Relaxed structures: I4/mcm Ta5Ge3(101) on Fdd2 Ag2O3(010)

1 cell of Ta5Ge3(101) on 3 of Ag2O3(010), with [11-1] along [103]; the film is strained by +4.0% and −4.0% in the plane and +0.5% along its normal. The learned potential PET-MAD placed the film on the substrate, for up to three pairs of terminations. DFT then relaxed up to 6 Å on each side of the interface, with the rest of the substrate held and the rest of the film rigid, and the same atoms of each slab alone.

The interface (42 Ag, 18 Ge, 63 O and 30 Ta atoms), relaxed in r2SCAN+rVV10:
153
Lattice="-5.4313 -5.2388 0 5.4313 -5.2388 0 0 0 50.4" pbc="T T F"
O -1.008 -7.849 7.303
O 2.613 -7.849 7.303
O 0.802 -2.61 7.303
Ag -2.392 -6.54 7.774
Ag 1.229 -6.54 7.774
Ag -0.582 -1.301 7.774
O -3.829 -5.215 8.049
O -0.208 -5.215 8.049
O 3.413 -5.215 8.049
Ag -0.824 -9.043 8.865
Ag -2.635 -3.804 8.865
Ag 0.986 -3.804 8.865
O 0.573 -7.695 9.45
O -1.238 -2.456 9.45
O 2.383 -2.456 9.45
O -2.232 -5.063 10.459
O 1.389 -5.063 10.459
O 5.01 -5.063 10.459
Ag -3.621 -6.485 10.945
Ag 0 -6.485 10.945
Ag 3.621 -6.485 10.945
O -1.263 -7.86 11.57
O 2.358 -7.86 11.57
O 0.548 -2.621 11.57
Ag -0.022 -9.259 12.155
Ag -1.832 -4.02 12.155
Ag 1.789 -4.02 12.155
O -4.035 -5.419 12.613
O -0.414 -5.419 12.613
O 3.207 -5.419 12.613
O 0.492 -8.039 13.712
O -1.319 -2.8 13.712
O 2.302 -2.8 13.712
Ag -0.901 -6.622 14.173
Ag 2.72 -6.622 14.173
Ag 0.909 -1.383 14.173
O -2.153 -5.239 14.775
O 1.468 -5.239 14.775
O 5.089 -5.239 14.775
Ag 0.909 -9.094 15.377
Ag -0.901 -3.855 15.377
Ag 2.72 -3.855 15.377
O -1.319 -7.678 15.838
O 2.302 -7.678 15.838
O 0.492 -2.439 15.838
O -4.035 -5.058 16.937
O -0.414 -5.058 16.937
O 3.207 -5.058 16.937
Ag -1.806 -6.475 17.398
Ag 1.815 -6.475 17.398
Ag 0.004 -1.236 17.398
O 0.562 -7.858 18
O -1.248 -2.619 18
O 2.373 -2.619 18
Ag -3.617 -4.003 18.602
Ag 0.004 -4.003 18.602
Ag 3.625 -4.003 18.602
O -2.224 -5.419 19.063
O 1.397 -5.419 19.063
O 5.018 -5.419 19.063
O -1.319 -8.039 20.162
O 2.302 -8.039 20.162
O 0.492 -2.8 20.162
Ag -2.712 -6.622 20.623
Ag 0.909 -6.622 20.623
Ag -0.901 -1.384 20.623
O -3.964 -5.239 21.225
O -0.343 -5.239 21.225
O 3.278 -5.239 21.225
Ag -0.901 -9.094 21.826
Ag -2.712 -3.855 21.826
Ag 0.909 -3.855 21.826
O 0.492 -7.678 22.287
O -1.319 -2.439 22.287
O 2.302 -2.439 22.287
O -2.224 -5.058 23.387
O 1.397 -5.058 23.387
O 5.018 -5.058 23.387
Ag -3.626 -6.47 23.859
Ag -0.014 -6.502 23.868
Ag 3.622 -6.467 23.859
O -1.265 -7.907 24.525
O 2.402 -7.888 24.479
O 0.533 -2.593 24.58
Ag 0.007 -9.312 25.102
Ag -1.779 -4.047 25.076
Ag 1.771 -4.044 25.081
O -3.964 -5.395 25.517
O -0.523 -5.517 25.602
O 3.037 -5.545 25.605
Ag 1.683 -7.05 26.477
Ag -1.943 -6.943 26.661
O 0.218 -8.495 26.949
O 1.912 -3.198 26.943
Ag 0.402 -1.418 26.928
O -1.466 -3.337 27.1
Ag 0.154 -5.222 27.642
Ag 3.159 -4.561 27.835
O 4.24 -6.152 28.57
Ag 0.708 -9.729 28.726
Ta -1.429 -2.781 28.82
O 2.127 -7.659 29.297
O -1.63 -4.703 29.545
O 0.496 -2.608 29.572
O 0.945 -5.234 29.667
O -1.694 -7.841 30.228
Ta 2.056 -3.709 30.404
Ta 1.29 -6.734 30.822
Ta -2.065 -5.991 30.878
Ge 3.582 -5.803 31.135
Ge -3.947 -4.229 31.235
Ta 0.523 -1.574 31.433
Ge 0.053 -4.12 32.044
Ta -0.812 -8.73 32.072
Ta -2.076 -2.855 32.757
Ge 2.477 -2.399 33.148
Ta -0.98 -5.927 33.44
Ge 4.563 -5.856 33.527
Ta 2.072 -5.113 33.468
Ta -3.805 -5.071 33.77
Ge 1.074 -7.607 33.965
Ta 0.322 -2.928 34.486
Ta -1.039 -8.807 34.982
Ge -1.791 -4.163 35.45
Ta 3.115 -6.691 35.728
Ta 0.182 -5.908 35.859
Ge 0.183 -0.628 35.86
Ta -2.747 -6.69 35.986
Ge 2.181 -4.149 36.258
Ta 1.389 -8.798 36.681
Ta 0.095 -2.962 37.34
Ge -0.694 -7.612 37.767
Ta 4.231 -5.071 38.033
Ge -4.127 -5.888 38.161
Ta 1.308 -5.858 38.161
Ta -1.632 -5.079 38.284
Ge -2.137 -2.388 38.566
Ta 2.484 -2.961 38.966
Ta 1.229 -8.834 39.702
Ge 0.364 -4.164 40.034
Ta -0.059 -1.469 40.305
Ta 2.409 -5.955 40.504
Ge -2.955 -5.878 40.468
Ta -0.51 -6.711 40.586
Ge -1.093 -9.401 40.784
Ta -1.819 -3.557 41.441
Ta 2.23 -2.998 41.876
Ge 1.411 -7.65 42.434
Ta -4.517 -5.113 42.408
Ta 0.529 -5.035 42.667
Ta 3.504 -5.776 42.796
Ge -1.968 -5.979 42.874
Ge -0.031 -2.316 43.099

The strained slab of I4/mcm Ta5Ge3(101) alone (18 Ge and 30 Ta atoms), relaxed in r2SCAN+rVV10:
48
Lattice="-5.4313 -5.2388 0 5.4313 -5.2388 0 0 0 26.88" pbc="T T F"
Ta -1.735 -3.055 7.008
Ta 2.323 -3.418 7.461
Ge 3.468 -5.811 7.617
Ge -3.965 -4.245 7.631
Ta -2.075 -6.097 7.961
Ta 1.021 -6.822 8.105
Ta 0.501 -1.507 8.354
Ge 0.052 -4.267 8.46
Ta -0.793 -8.894 8.925
Ta -2.088 -2.972 9.578
Ge -2.856 -7.652 10.039
Ta 2.078 -5.138 10.153
Ta -0.91 -5.902 10.322
Ge 4.518 -5.929 10.361
Ta -3.813 -5.128 10.55
Ge 1.082 -7.647 10.794
Ta 0.339 -2.99 11.239
Ta -1.006 -8.854 11.855
Ge -1.765 -4.196 12.281
Ta 3.139 -6.74 12.546
Ta 0.207 -5.957 12.677
Ge 0.208 -0.677 12.678
Ta -2.722 -6.739 12.804
Ge 2.206 -4.199 13.076
Ta 1.414 -8.848 13.499
Ta 0.12 -3.012 14.158
Ge -0.67 -7.661 14.585
Ta 4.256 -5.12 14.851
Ge -4.103 -5.937 14.979
Ta 1.333 -5.907 14.979
Ta -1.607 -5.128 15.102
Ge -2.112 -2.437 15.384
Ta 2.508 -3.01 15.785
Ta 1.254 -8.884 16.52
Ge 0.389 -4.213 16.852
Ta -0.035 -1.518 17.123
Ta 2.434 -6.004 17.322
Ge -2.93 -5.927 17.286
Ta -0.486 -6.76 17.404
Ge 4.364 -4.211 17.602
Ta -1.794 -3.606 18.259
Ta 2.254 -3.047 18.694
Ta -4.492 -5.162 19.226
Ge 1.436 -7.699 19.252
Ta 0.553 -5.084 19.485
Ta 3.529 -5.825 19.614
Ge -1.943 -6.028 19.692
Ge -0.006 -2.365 19.917

The interface (42 Ag, 18 Ge, 63 O and 30 Ta atoms), relaxed in r2SCAN+rVV10:
153
Lattice="-5.4313 -5.2388 0 5.4313 -5.2388 0 0 0 50.4" pbc="T T F"
O -1.008 -7.849 7.479
O 2.613 -7.849 7.479
O 0.802 -2.61 7.479
Ag -2.392 -6.54 7.95
Ag 1.229 -6.54 7.95
Ag -0.582 -1.301 7.95
O -3.829 -5.215 8.225
O -0.208 -5.215 8.225
O 3.413 -5.215 8.225
Ag -0.824 -9.043 9.041
Ag -2.635 -3.804 9.041
Ag 0.986 -3.804 9.041
O 0.573 -7.695 9.626
O -1.238 -2.456 9.626
O 2.383 -2.456 9.626
O -2.232 -5.063 10.635
O 1.389 -5.063 10.635
O 5.01 -5.063 10.635
Ag -3.621 -6.485 11.121
Ag 0 -6.485 11.121
Ag 3.621 -6.485 11.121
O -1.263 -7.86 11.746
O 2.358 -7.86 11.746
O 0.548 -2.621 11.746
Ag -0.022 -9.259 12.331
Ag -1.832 -4.02 12.331
Ag 1.789 -4.02 12.331
O -4.035 -5.419 12.789
O -0.414 -5.419 12.789
O 3.207 -5.419 12.789
O 0.492 -8.039 13.888
O -1.319 -2.8 13.888
O 2.302 -2.8 13.888
Ag -0.901 -6.622 14.349
Ag 2.72 -6.622 14.349
Ag 0.909 -1.383 14.349
O -2.153 -5.239 14.951
O 1.468 -5.239 14.951
O 5.089 -5.239 14.951
Ag 0.909 -9.094 15.553
Ag -0.901 -3.855 15.553
Ag 2.72 -3.855 15.553
O -1.319 -7.678 16.014
O 2.302 -7.678 16.014
O 0.492 -2.439 16.014
O -4.035 -5.058 17.113
O -0.414 -5.058 17.113
O 3.207 -5.058 17.113
Ag -1.806 -6.475 17.574
Ag 1.815 -6.475 17.574
Ag 0.004 -1.236 17.574
O 0.562 -7.858 18.176
O -1.248 -2.619 18.176
O 2.373 -2.619 18.176
Ag -3.617 -4.003 18.778
Ag 0.004 -4.003 18.778
Ag 3.625 -4.003 18.778
O -2.224 -5.419 19.239
O 1.397 -5.419 19.239
O 5.018 -5.419 19.239
O -1.319 -8.039 20.338
O 2.302 -8.039 20.338
O 0.492 -2.8 20.338
Ag -2.712 -6.622 20.799
Ag 0.909 -6.622 20.799
Ag -0.901 -1.384 20.799
O -3.964 -5.239 21.401
O -0.343 -5.239 21.401
O 3.278 -5.239 21.401
Ag -0.901 -9.094 22.003
Ag -2.712 -3.855 22.003
Ag 0.909 -3.855 22.003
O 0.492 -7.678 22.464
O -1.319 -2.439 22.464
O 2.302 -2.439 22.464
O -2.224 -5.058 23.563
O 1.397 -5.058 23.563
O 5.018 -5.058 23.563
Ag -3.622 -6.487 24.033
Ag 3.605 -6.481 24.006
Ag -0.007 -6.468 24.061
O 2.347 -7.893 24.64
O 0.549 -2.642 24.645
O -1.19 -7.884 24.756
Ag 1.82 -4.029 25.225
Ag 0.074 -9.322 25.259
Ag -1.823 -4.048 25.267
O 3.175 -5.439 25.682
O -4.119 -5.577 25.791
O -0.495 -5.477 25.815
Ag 1.707 -6.781 26.702
Ag -0.219 -1.647 26.672
Ag -1.977 -6.74 26.785
O 2.252 -3.261 27.058
O -1.679 -3.134 27.053
O 0.484 -8.507 27.191
Ag 3.38 -4.949 27.929
Ag -1.038 -4.332 28.696
Ag 1.177 -2.604 28.811
Ta 0.335 -8.601 28.998
O -0.053 -10.416 29.29
O -1.326 -7.669 29.309
O 3.379 -6.55 29.68
O 0.762 -6.752 29.832
O -3.391 -3.64 30.008
O 2.334 -3.944 30.552
Ta 2.096 -5.75 30.848
Ta -0.469 -1.241 30.833
Ta -0.864 -6.628 31.02
Ge -3.385 -6.309 30.971
Ge -0.114 -3.893 31.09
Ta -2.555 -3.895 31.657
Ge -0.887 -9.29 31.885
Ta 2.125 -3.189 32.566
Ge 1.314 -7.77 33.192
Ta 3.234 -6.001 33.303
Ge -2.162 -6.072 33.354
Ta -4.601 -5.305 33.398
Ta 0.295 -5.2 33.51
Ge -0.146 -2.546 33.838
Ta -0.955 -8.353 34.362
Ta -2.217 -3.729 34.916
Ge 2.374 -4.329 35.302
Ta -3.517 -6.852 35.629
Ta 4.381 -6.069 35.721
Ge -1.05 -6.028 35.722
Ta 1.452 -6.851 35.848
Ge 0.949 -9.55 36.12
Ta 0.157 -3.721 36.544
Ta -1.138 -8.363 37.202
Ge -1.927 -2.534 37.629
Ta -2.432 -5.232 37.895
Ge 0.071 -6.056 38.02
Ta 0.07 -0.776 38.023
Ta 2.57 -5.234 38.15
Ge 2.07 -2.539 38.462
Ta 1.251 -8.367 38.807
Ta -0.017 -3.765 39.505
Ge -0.85 -9.575 39.905
Ta -1.321 -6.848 40.169
Ge 1.238 -6.037 40.346
Ta -4.261 -6.108 40.416
Ta 3.646 -6.877 40.519
Ge -2.34 -4.301 40.6
Ta 2.367 -3.729 41.25
Ta 0.963 -8.329 41.732
Ta -0.247 -5.112 42.254
Ta 4.736 -5.367 42.557
Ge 0.479 -2.498 42.638
Ta -3.056 -5.731 42.717
Ge -1.289 -7.681 42.97
Ge 2.168 -5.968 43.029
Ta -2.02 -3.019 43.026

The strained slab of I4/mcm Ta5Ge3(101) alone (18 Ge and 30 Ta atoms), relaxed in r2SCAN+rVV10:
48
Lattice="-5.4313 -5.2388 0 5.4313 -5.2388 0 0 0 25.6" pbc="T T F"
Ta 0.868 -8.602 6.597
Ge -3.384 -5.721 6.7
Ge 0.139 -3.948 6.779
Ta 1.878 -5.937 6.937
Ta -0.49 -1.185 7.1
Ge 3.899 -3.947 7.299
Ta -0.856 -6.451 7.386
Ta -2.185 -3.394 7.922
Ta 1.906 -2.683 8.454
Ge 1.164 -7.418 9.062
Ta -4.811 -4.868 9.13
Ge -2.379 -5.657 9.336
Ta 3.084 -5.627 9.265
Ta 0.175 -4.878 9.509
Ge -0.332 -2.154 9.756
Ta -1.15 -7.967 10.142
Ta -2.434 -3.354 10.848
Ge 2.209 -3.95 11.236
Ta -3.732 -6.492 11.51
Ge -1.247 -5.684 11.648
Ta 4.184 -5.725 11.648
Ta 1.255 -6.507 11.774
Ge 0.752 -9.205 12.046
Ta -0.041 -3.377 12.47
Ta -1.335 -8.018 13.129
Ge -2.124 -2.19 13.556
Ta -2.63 -4.888 13.821
Ge -0.126 -5.711 13.947
Ta -0.127 -0.431 13.95
Ta 2.373 -4.889 14.076
Ge 1.872 -2.195 14.388
Ta 1.054 -8.022 14.734
Ta -0.214 -3.421 15.432
Ge -1.047 -9.23 15.832
Ta -1.518 -6.504 16.096
Ta -4.458 -5.763 16.343
Ge 1.041 -5.692 16.273
Ta 3.448 -6.533 16.446
Ge -2.537 -3.956 16.526
Ta 2.17 -3.385 17.176
Ta 0.766 -7.985 17.658
Ta -0.445 -4.767 18.181
Ta 4.538 -5.023 18.484
Ta -3.253 -5.387 18.644
Ge 0.282 -2.154 18.564
Ge -1.486 -7.337 18.897
Ge 1.97 -5.624 18.955
Ta -2.218 -2.674 18.953

The interface (42 Ag, 18 Ge, 63 O and 30 Ta atoms), relaxed in r2SCAN+rVV10:
153
Lattice="-5.4313 -5.2388 0 5.4313 -5.2388 0 0 0 50.4" pbc="T T F"
O -1.008 -7.849 7.318
O 2.613 -7.849 7.318
O 0.802 -2.61 7.318
Ag -2.392 -6.54 7.789
Ag 1.229 -6.54 7.789
Ag -0.582 -1.301 7.789
O -3.829 -5.215 8.064
O -0.208 -5.215 8.064
O 3.413 -5.215 8.064
Ag -0.824 -9.043 8.88
Ag -2.635 -3.804 8.88
Ag 0.986 -3.804 8.88
O 0.573 -7.695 9.465
O -1.238 -2.456 9.465
O 2.383 -2.456 9.465
O -2.232 -5.063 10.474
O 1.389 -5.063 10.474
O 5.01 -5.063 10.474
Ag -3.621 -6.485 10.96
Ag 0 -6.485 10.96
Ag 3.621 -6.485 10.96
O -1.263 -7.86 11.585
O 2.358 -7.86 11.585
O 0.548 -2.621 11.585
Ag -0.022 -9.259 12.17
Ag -1.832 -4.02 12.17
Ag 1.789 -4.02 12.17
O -4.035 -5.419 12.628
O -0.414 -5.419 12.628
O 3.207 -5.419 12.628
O 0.492 -8.039 13.727
O -1.319 -2.8 13.727
O 2.302 -2.8 13.727
Ag -0.901 -6.622 14.188
Ag 2.72 -6.622 14.188
Ag 0.909 -1.383 14.188
O -2.153 -5.239 14.79
O 1.468 -5.239 14.79
O 5.089 -5.239 14.79
Ag 0.909 -9.094 15.392
Ag -0.901 -3.855 15.392
Ag 2.72 -3.855 15.392
O -1.319 -7.678 15.853
O 2.302 -7.678 15.853
O 0.492 -2.439 15.853
O -4.035 -5.058 16.952
O -0.414 -5.058 16.952
O 3.207 -5.058 16.952
Ag -1.806 -6.475 17.413
Ag 1.815 -6.475 17.413
Ag 0.004 -1.236 17.413
O 0.562 -7.858 18.015
O -1.248 -2.619 18.015
O 2.373 -2.619 18.015
Ag -3.617 -4.003 18.617
Ag 0.004 -4.003 18.617
Ag 3.625 -4.003 18.617
O -2.224 -5.419 19.078
O 1.397 -5.419 19.078
O 5.018 -5.419 19.078
O -1.319 -8.039 20.177
O 2.302 -8.039 20.177
O 0.492 -2.8 20.177
Ag -2.712 -6.622 20.638
Ag 0.909 -6.622 20.638
Ag -0.901 -1.384 20.638
O -3.964 -5.239 21.24
O -0.343 -5.239 21.24
O 3.278 -5.239 21.24
Ag -0.901 -9.094 21.841
Ag -2.712 -3.855 21.841
Ag 0.909 -3.855 21.841
O 0.492 -7.678 22.303
O -1.319 -2.439 22.303
O 2.302 -2.439 22.303
O -2.224 -5.058 23.402
O 1.397 -5.058 23.402
O 5.018 -5.058 23.402
Ag -3.637 -6.473 23.852
Ag -0.006 -6.476 23.88
Ag 3.597 -6.474 23.875
O 0.552 -2.654 24.489
O -1.26 -7.867 24.554
O 2.36 -7.877 24.583
Ag -0.015 -9.307 25.106
Ag -1.82 -4.09 25.111
Ag 1.825 -4.056 25.088
O -4.158 -5.53 25.581
O -0.496 -5.517 25.641
O 3.104 -5.523 25.636
Ag -0.253 -1.707 26.406
Ag -1.958 -6.859 26.55
Ag 1.609 -6.937 26.569
O 2.077 -3.171 26.865
O 0.205 -8.548 26.973
O -1.595 -3.338 26.974
Ag -3.301 -4.512 27.767
Ag 3.876 -4.318 27.838
Ag 0.253 -4.26 27.866
O 0.705 -0.993 28.319
O 2.074 -5.564 28.508
O -1.139 -6.42 28.96
O -1.307 -2.385 29.677
O 1.591 -7.983 29.774
Ta 2.718 -6.317 30.039
Ta 0.388 -1.575 29.963
Ge -2.387 -5.732 30.158
O 2.228 -2.266 30.193
Ta -0.097 -7.117 30.402
Ge 4.588 -4.466 30.452
Ge 0.575 -4.535 31.051
Ta -3.882 -4.056 31.448
Ta 2.736 -3.331 31.968
Ge -1.878 -2.806 32.615
Ta 1.689 -6.246 32.747
Ta -1.365 -5.525 32.685
Ge -3.857 -6.33 32.77
Ta 4.516 -5.5 33.029
Ge -0.366 -8.037 33.171
Ta 0.411 -3.391 33.66
Ta -3.742 -4.013 34.361
Ge 2.491 -4.577 34.732
Ta -2.426 -7.106 34.988
Ta 0.515 -6.353 35.082
Ge 0.516 -1.09 35.129
Ta 3.424 -7.114 35.294
Ge -1.484 -4.593 35.529
Ta -0.691 -9.242 35.953
Ta 0.603 -3.406 36.612
Ge 1.392 -8.055 37.039
Ta -3.534 -5.514 37.304
Ta -0.605 -6.296 37.433
Ge -0.606 -1.099 37.43
Ta 2.327 -5.516 37.559
Ge 2.828 -2.816 37.829
Ta -1.802 -3.408 38.226
Ta -0.501 -9.269 38.912
Ge 0.276 -4.607 39.315
Ta 0.795 -1.898 39.566
Ta -1.724 -6.358 39.776
Ge 3.668 -6.348 39.776
Ta 1.245 -7.145 39.878
Ge -3.668 -4.59 40.089
Ta 2.509 -4.055 40.548
Ta -1.534 -3.415 41.193
Ge -0.794 -7.989 41.666
Ta 5.127 -5.519 41.735
Ta 0.358 -5.527 42.011
Ta -2.934 -6.226 42.121
Ta 1.538 -8.755 42.593
Ge 0.619 -2.815 42.629
Ge 2.798 -6.542 42.653
Ta 2.85 -4.049 43.147

The strained slab of I4/mcm Ta5Ge3(101) alone (18 Ge and 30 Ta atoms), relaxed in r2SCAN+rVV10:
48
Lattice="-5.4313 -5.2388 0 5.4313 -5.2388 0 0 0 26.88" pbc="T T F"
Ge 4.608 -4.67 7.015
Ge -2.739 -6.29 7.154
Ta 2.704 -6.452 7.255
Ta -0.254 -7.232 7.39
Ge 0.635 -4.655 7.65
Ta 0.129 -1.89 7.651
Ta -3.963 -4.02 8.205
Ta 2.779 -3.437 8.662
Ge -1.88 -2.853 9.278
Ta -1.332 -5.577 9.48
Ge -3.791 -6.38 9.578
Ta 1.6 -6.332 9.565
Ta 4.541 -5.567 9.742
Ge -0.441 -8.093 10.028
Ta 0.402 -3.449 10.399
Ta -3.765 -4.048 11.086
Ge 2.477 -4.625 11.493
Ta -2.47 -7.174 11.778
Ta 0.499 -6.38 11.9
Ge 0.484 -1.131 11.898
Ta 3.41 -7.162 12.039
Ge -1.518 -4.644 12.305
Ta -0.726 -9.293 12.729
Ta 0.569 -3.457 13.387
Ge 1.358 -8.106 13.815
Ta -3.568 -5.565 14.08
Ta -0.639 -6.347 14.209
Ge -0.64 -1.15 14.206
Ta 2.292 -5.566 14.335
Ge 2.794 -2.867 14.605
Ta -1.836 -3.459 15.002
Ta -0.536 -9.32 15.688
Ge 0.242 -4.658 16.091
Ta 0.761 -1.949 16.342
Ta -1.758 -6.409 16.551
Ge 3.634 -6.399 16.551
Ta 1.211 -7.196 16.653
Ge -3.702 -4.641 16.864
Ta 2.474 -4.106 17.323
Ta -1.568 -3.466 17.969
Ge -0.828 -8.039 18.442
Ta -0.339 -0.331 18.511
Ta 0.324 -5.578 18.787
Ta -2.968 -6.276 18.896
Ta 1.504 -8.806 19.369
Ge 2.764 -6.593 19.429
Ge 0.585 -2.866 19.404
Ta 2.816 -4.1 19.922
